Relaxed crystal structures

FeAlSb (I4/mmm), relaxed in r2SCAN+rVV10:
{"group": "I4/mmm", "cell": {"a": 4.396, "c": 11.456}, "sites": [["Fe", "4e", 0, 0, 0.1053], ["Al", "4c", 0, 0.5, 0], ["Sb", "4d", 0, 0.5, 0.25]]}

FeAlSb (F-43m), relaxed in r2SCAN+rVV10:
{"group": "F-43m", "cell": {"a": 6.011}, "sites": [["Fe", "4c", 0.25, 0.25, 0.25], ["Al", "4a", 0, 0, 0], ["Sb", "4b", 0.5, 0.5, 0.5]]}

FeAlSb (Ima2), relaxed in r2SCAN+rVV10:
{"group": "Ima2", "cell": {"a": 5.052, "b": 6.244, "c": 6.231}, "sites": [["Fe", "4a", 0, 0, 0], ["Al", "4b", 0.25, 0.6633, 0.1735], ["Sb", "4b", 0.25, 0.3394, 0.8522]]}

FeAlSb (Ima2), no spin, relaxed in r2SCAN+rVV10:
{"group": "Ima2", "cell": {"a": 5.145, "b": 6.058, "c": 6.051}, "sites": [["Fe", "4a", 0, 0, 0], ["Al", "4b", 0.25, 0.6706, 0.1784], ["Sb", "4b", 0.25, 0.3373, 0.845]]}

FeAlSb (P3m1), relaxed in r2SCAN+rVV10:
{"group": "P3m1", "cell": {"a": 4.214, "c": 10.604}, "sites": [["Sb", "1a", 0, 0, 0], ["Fe", "1b", "1/3", "2/3", 0.0907], ["Al", "1c", "2/3", "1/3", 0.1794], ["Fe", "1a", 0, 0, 0.2461], ["Al", "1b", "1/3", "2/3", 0.3311], ["Fe", "1c", "2/3", "1/3", 0.41], ["Al", "1a", 0, 0, 0.4777], ["Sb", "1c", "2/3", "1/3", 0.645], ["Sb", "1b", "1/3", "2/3", 0.8152]]}

FeAlSb (P4mm), relaxed in r2SCAN+rVV10:
{"group": "P4mm", "cell": {"a": 3.063, "c": 17.195}, "sites": [["Sb", "1a", 0, 0, 0], ["Fe", "1b", 0.5, 0.5, 0.1002], ["Al", "1a", 0, 0, 0.1756], ["Fe", "1b", 0.5, 0.5, 0.2494], ["Al", "1a", 0, 0, 0.3334], ["Fe", "1b", 0.5, 0.5, 0.4146], ["Al", "1a", 0, 0, 0.4893], ["Sb", "1b", 0.5, 0.5, 0.6354], ["Sb", "1b", 0.5, 0.5, 0.8075]]}

FeAlSb (P3m1), relaxed in r2SCAN+rVV10:
{"group": "P3m1", "cell": {"a": 4.181, "c": 107.112}, "sites": [["Sb", "1a", 0, 0, 0], ["Fe", "1b", "1/3", "2/3", 0.0117], ["Fe", "1c", "2/3", "1/3", 0.0164], ["Al", "1a", 0, 0, 0.0254], ["Fe", "1b", "1/3", "2/3", 0.0347], ["Fe", "1c", "2/3", "1/3", 0.0403], ["Al", "1a", 0, 0, 0.0492], ["Fe", "1b", "1/3", "2/3", 0.0584], ["Fe", "1c", "2/3", "1/3", 0.064], ["Al", "1a", 0, 0, 0.0729], ["Fe", "1b", "1/3", "2/3", 0.0819], ["Fe", "1c", "2/3", "1/3", 0.0877], ["Al", "1a", 0, 0, 0.0966], ["Fe", "1b", "1/3", "2/3", 0.1055], ["Fe", "1c", "2/3", "1/3", 0.1113], ["Al", "1a", 0, 0, 0.1202], ["Fe", "1b", "1/3", "2/3", 0.1292], ["Fe", "1c", "2/3", "1/3", 0.1349], ["Al", "1a", 0, 0, 0.1439], ["Fe", "1b", "1/3", "2/3", 0.1528], ["Fe", "1c", "2/3", "1/3", 0.1586], ["Al", "1a", 0, 0, 0.1675], ["Fe", "1b", "1/3", "2/3", 0.1765], ["Fe", "1c", "2/3", "1/3", 0.1822], ["Al", "1a", 0, 0, 0.1912], ["Fe", "1b", "1/3", "2/3", 0.2001], ["Fe", "1c", "2/3", "1/3", 0.2058], ["Al", "1a", 0, 0, 0.2148], ["Fe", "1b", "1/3", "2/3", 0.2237], ["Fe", "1c", "2/3", "1/3", 0.2295], ["Al", "1a", 0, 0, 0.2385], ["Fe", "1b", "1/3", "2/3", 0.2474], ["Fe", "1c", "2/3", "1/3", 0.253], ["Al", "1a", 0, 0, 0.2623], ["Fe", "1b", "1/3", "2/3", 0.271], ["Fe", "1c", "2/3", "1/3", 0.2766], ["Al", "1a", 0, 0, 0.2861], ["Fe", "1b", "1/3", "2/3", 0.295], ["Fe", "1c", "2/3", "1/3", 0.2995], ["Al", "1a", 0, 0, 0.3096], ["Sb", "1a", 0, 0, 0.3344], ["Al", "1b", "1/3", "2/3", 0.3436], ["Sb", "1b", "1/3", "2/3", 0.3684], ["Al", "1c", "2/3", "1/3", 0.3775], ["Sb", "1c", "2/3", "1/3", 0.4024], ["Al", "1b", "1/3", "2/3", 0.4116], ["Sb", "1b", "1/3", "2/3", 0.4363], ["Al", "1a", 0, 0, 0.4455], ["Sb", "1a", 0, 0, 0.4703], ["Al", "1c", "2/3", "1/3", 0.4794], ["Sb", "1c", "2/3", "1/3", 0.5042], ["Al", "1b", "1/3", "2/3", 0.5134], ["Sb", "1b", "1/3", "2/3", 0.5382], ["Al", "1a", 0, 0, 0.5473], ["Sb", "1a", 0, 0, 0.5721], ["Al", "1c", "2/3", "1/3", 0.5813], ["Sb", "1c", "2/3", "1/3", 0.6061], ["Al", "1b", "1/3", "2/3", 0.6152], ["Sb", "1b", "1/3", "2/3", 0.64], ["Al", "1a", 0, 0, 0.6492], ["Sb", "1a", 0, 0, 0.674], ["Al", "1c", "2/3", "1/3", 0.6831], ["Sb", "1c", "2/3", "1/3", 0.708], ["Al", "1b", "1/3", "2/3", 0.7171], ["Sb", "1b", "1/3", "2/3", 0.742], ["Al", "1a", 0, 0, 0.7511], ["Sb", "1a", 0, 0, 0.7763], ["Sb", "1c", "2/3", "1/3", 0.7913], ["Sb", "1b", "1/3", "2/3", 0.8125], ["Sb", "1a", 0, 0, 0.8278], ["Sb", "1c", "2/3", "1/3", 0.8491], ["Sb", "1b", "1/3", "2/3", 0.8642], ["Sb", "1a", 0, 0, 0.886], ["Sb", "1c", "2/3", "1/3", 0.9009], ["Sb", "1b", "1/3", "2/3", 0.923], ["Sb", "1a", 0, 0, 0.9378], ["Sb", "1c", "2/3", "1/3", 0.9602], ["Sb", "1b", "1/3", "2/3", 0.975]]}

FeAlSb (P3m1), relaxed in r2SCAN+rVV10:
{"group": "P3m1", "cell": {"a": 4.156, "c": 25.833}, "sites": [["Sb", "1a", 0, 0, 0], ["Fe", "1b", "1/3", "2/3", 0.05], ["Fe", "1c", "2/3", "1/3", 0.0685], ["Al", "1a", 0, 0, 0.1068], ["Fe", "1b", "1/3", "2/3", 0.1448], ["Fe", "1c", "2/3", "1/3", 0.1675], ["Al", "1a", 0, 0, 0.2069], ["Fe", "1b", "1/3", "2/3", 0.2446], ["Fe", "1c", "2/3", "1/3", 0.2632], ["Al", "1a", 0, 0, 0.3051], ["Sb", "1a", 0, 0, 0.4083], ["Al", "1b", "1/3", "2/3", 0.4465], ["Sb", "1b", "1/3", "2/3", 0.5498], ["Al", "1c", "2/3", "1/3", 0.5878], ["Sb", "1c", "2/3", "1/3", 0.6913], ["Al", "1a", 0, 0, 0.7294], ["Sb", "1a", 0, 0, 0.8344], ["Sb", "1b", "1/3", "2/3", 0.8978]]}

FeAlSb (P3m1), relaxed in r2SCAN+rVV10:
{"group": "P3m1", "cell": {"a": 4.16, "c": 24.63}, "sites": [["Sb", "1a", 0, 0, 0], ["Fe", "1b", "1/3", "2/3", 0.0526], ["Fe", "1c", "2/3", "1/3", 0.071], ["Al", "1a", 0, 0, 0.1104], ["Fe", "1b", "1/3", "2/3", 0.1521], ["Fe", "1c", "2/3", "1/3", 0.1766], ["Al", "1a", 0, 0, 0.2132], ["Fe", "1b", "1/3", "2/3", 0.2607], ["Fe", "1c", "2/3", "1/3", 0.2766], ["Al", "1a", 0, 0, 0.3137], ["Al", "1b", "1/3", "2/3", 0.3668], ["Sb", "1c", "2/3", "1/3", 0.4199], ["Al", "1c", "2/3", "1/3", 0.5294], ["Sb", "1b", "1/3", "2/3", 0.5696], ["Al", "1b", "1/3", "2/3", 0.678], ["Sb", "1a", 0, 0, 0.7216], ["Sb", "1c", "2/3", "1/3", 0.8203], ["Sb", "1b", "1/3", "2/3", 0.8852]]}

FeAlSb (P3m1), relaxed in r2SCAN+rVV10:
{"group": "P3m1", "cell": {"a": 4.174, "c": 33.238}, "sites": [["Sb", "1b", "1/3", "2/3", 0], ["Fe", "1c", "2/3", "1/3", 0.0315], ["Al", "1a", 0, 0, 0.0557], ["Fe", "1b", "1/3", "2/3", 0.0862], ["Fe", "1c", "2/3", "1/3", 0.1038], ["Al", "1a", 0, 0, 0.1329], ["Fe", "1b", "1/3", "2/3", 0.1602], ["Fe", "1c", "2/3", "1/3", 0.1815], ["Al", "1a", 0, 0, 0.2095], ["Fe", "1b", "1/3", "2/3", 0.2381], ["Fe", "1c", "2/3", "1/3", 0.2562], ["Al", "1a", 0, 0, 0.287], ["Fe", "1b", "1/3", "2/3", 0.3101], ["Sb", "1c", "2/3", "1/3", 0.3433], ["Al", "1c", "2/3", "1/3", 0.4244], ["Sb", "1b", "1/3", "2/3", 0.4536], ["Al", "1b", "1/3", "2/3", 0.5339], ["Sb", "1a", 0, 0, 0.5633], ["Al", "1a", 0, 0, 0.6435], ["Sb", "1c", "2/3", "1/3", 0.6731], ["Al", "1c", "2/3", "1/3", 0.7533], ["Sb", "1b", "1/3", "2/3", 0.7858], ["Sb", "1a", 0, 0, 0.8587], ["Sb", "1c", "2/3", "1/3", 0.9066]]}

FeAlSb (P3m1), relaxed in r2SCAN+rVV10:
{"group": "P3m1", "cell": {"a": 4.187, "c": 105.393}, "sites": [["Sb", "1b", "1/3", "2/3", 0], ["Fe", "1c", "2/3", "1/3", 0.0084], ["Al", "1a", 0, 0, 0.017], ["Fe", "1b", "1/3", "2/3", 0.0267], ["Fe", "1c", "2/3", "1/3", 0.0318], ["Al", "1a", 0, 0, 0.0411], ["Fe", "1b", "1/3", "2/3", 0.0502], ["Fe", "1c", "2/3", "1/3", 0.0562], ["Al", "1a", 0, 0, 0.0652], ["Fe", "1b", "1/3", "2/3", 0.0743], ["Fe", "1c", "2/3", "1/3", 0.0801], ["Al", "1a", 0, 0, 0.0892], ["Fe", "1b", "1/3", "2/3", 0.0983], ["Fe", "1c", "2/3", "1/3", 0.1042], ["Al", "1a", 0, 0, 0.1132], ["Fe", "1b", "1/3", "2/3", 0.1223], ["Fe", "1c", "2/3", "1/3", 0.1282], ["Al", "1a", 0, 0, 0.1373], ["Fe", "1b", "1/3", "2/3", 0.1464], ["Fe", "1c", "2/3", "1/3", 0.1522], ["Al", "1a", 0, 0, 0.1613], ["Fe", "1b", "1/3", "2/3", 0.1704], ["Fe", "1c", "2/3", "1/3", 0.1762], ["Al", "1a", 0, 0, 0.1853], ["Fe", "1b", "1/3", "2/3", 0.1944], ["Fe", "1c", "2/3", "1/3", 0.2002], ["Al", "1a", 0, 0, 0.2094], ["Fe", "1b", "1/3", "2/3", 0.2184], ["Fe", "1c", "2/3", "1/3", 0.2243], ["Al", "1a", 0, 0, 0.2334], ["Fe", "1b", "1/3", "2/3", 0.2424], ["Fe", "1c", "2/3", "1/3", 0.2483], ["Al", "1a", 0, 0, 0.2575], ["Fe", "1b", "1/3", "2/3", 0.2661], ["Fe", "1c", "2/3", "1/3", 0.2725], ["Al", "1a", 0, 0, 0.2816], ["Fe", "1b", "1/3", "2/3", 0.2905], ["Fe", "1c", "2/3", "1/3", 0.2964], ["Al", "1a", 0, 0, 0.3061], ["Fe", "1b", "1/3", "2/3", 0.3131], ["Sb", "1c", "2/3", "1/3", 0.3236], ["Al", "1c", "2/3", "1/3", 0.3491], ["Sb", "1b", "1/3", "2/3", 0.3583], ["Al", "1b", "1/3", "2/3", 0.3835], ["Sb", "1a", 0, 0, 0.3928], ["Al", "1a", 0, 0, 0.418], ["Sb", "1c", "2/3", "1/3", 0.4273], ["Al", "1c", "2/3", "1/3", 0.4525], ["Sb", "1b", "1/3", "2/3", 0.4618], ["Al", "1b", "1/3", "2/3", 0.487], ["Sb", "1a", 0, 0, 0.4962], ["Al", "1a", 0, 0, 0.5214], ["Sb", "1c", "2/3", "1/3", 0.5307], ["Al", "1c", "2/3", "1/3", 0.5559], ["Sb", "1b", "1/3", "2/3", 0.5652], ["Al", "1b", "1/3", "2/3", 0.5904], ["Sb", "1a", 0, 0, 0.5997], ["Al", "1a", 0, 0, 0.6249], ["Sb", "1c", "2/3", "1/3", 0.6342], ["Al", "1c", "2/3", "1/3", 0.6594], ["Sb", "1b", "1/3", "2/3", 0.6687], ["Al", "1b", "1/3", "2/3", 0.6939], ["Sb", "1a", 0, 0, 0.7031], ["Al", "1a", 0, 0, 0.7284], ["Sb", "1c", "2/3", "1/3", 0.7377], ["Al", "1c", "2/3", "1/3", 0.7629], ["Sb", "1b", "1/3", "2/3", 0.773], ["Sb", "1a", 0, 0, 0.7954], ["Sb", "1c", "2/3", "1/3", 0.8105], ["Sb", "1b", "1/3", "2/3", 0.8333], ["Sb", "1a", 0, 0, 0.8483], ["Sb", "1c", "2/3", "1/3", 0.8711], ["Sb", "1b", "1/3", "2/3", 0.8861], ["Sb", "1a", 0, 0, 0.9084], ["Sb", "1c", "2/3", "1/3", 0.9237], ["Sb", "1b", "1/3", "2/3", 0.9454], ["Sb", "1a", 0, 0, 0.9611], ["Sb", "1c", "2/3", "1/3", 0.9821]]}

FeAlSb (P4/mbm), relaxed in r2SCAN+rVV10:
{"group": "P4/mbm", "cell": {"a": 6.356, "c": 5.218}, "sites": [["Fe", "4e", 0, 0, 0.2376], ["Al", "4g", 0.2259, 0.7259, 0], ["Sb", "4h", 0.3427, 0.8427, 0.5]]}

FeAlSb (P4/nmm), relaxed in r2SCAN+rVV10:
{"group": "P4/nmm", "origin": 2, "cell": {"a": 4.274, "c": 35.405}, "sites": [["Fe", "4f", 0.75, 0.25, 0.039], ["Fe", "4f", 0.75, 0.25, 0.1138], ["Fe", "4f", 0.75, 0.25, 0.1937], ["Al", "2c", 0.25, 0.25, 0], ["Al", "2c", 0.25, 0.25, 0.0769], ["Al", "2c", 0.25, 0.25, 0.1543], ["Al", "2c", 0.25, 0.25, 0.2335], ["Al", "2c", 0.25, 0.25, 0.8464], ["Al", "2c", 0.25, 0.25, 0.9233], ["Sb", "2c", 0.25, 0.25, 0.3127], ["Sb", "2c", 0.25, 0.25, 0.4146], ["Sb", "2c", 0.25, 0.25, 0.4962], ["Sb", "2c", 0.25, 0.25, 0.5914], ["Sb", "2c", 0.25, 0.25, 0.6747], ["Sb", "2c", 0.25, 0.25, 0.763]]}
